Relaxed crystal structures

MgS2O6Cl2 (P-3), relaxed in optB86b-vdW:
{"group": "P-3", "cell": {"a": 4.99, "c": 9.494}, "sites": [["Mg", "1a", 0, 0, 0], ["S", "2d", "1/3", "2/3", 0.167], ["Cl", "2d", "1/3", "2/3", 0.3823], ["O", "6g", 0.2951, 0.3657, 0.1282]]}

SO3 (P21/c), relaxed in optB86b-vdW:
{"group": "P2_1/c", "cell": {"a": 6.153, "b": 4.08, "c": 9.015, "beta": 109.77}, "sites": [["S", "4e", 0.1801, -0.0252, 0.2941], ["O", "4e", -0.0026, 0.2256, 0.3361], ["O", "4e", 0.2955, 0.145, 0.2048], ["O", "4e", 0.2856, 0.8036, 0.4379]]}

AlS3O9Cl3 (P-3), relaxed in optB86b-vdW:
{"group": "P-3", "cell": {"a": 8.84, "c": 8.58}, "sites": [["Al", "1a", 0, 0, 0], ["Al", "1b", 0, 0, 0.5], ["S", "6g", 0.2146, 0.9246, 0.2598], ["O", "6g", 0.1005, 0.8932, 0.1213], ["O", "6g", 0.1929, 1.0393, 0.3748], ["O", "6g", 0.2041, 0.7694, 0.3204], ["Cl", "6g", 0.4616, 0.0864, 0.1818]]}
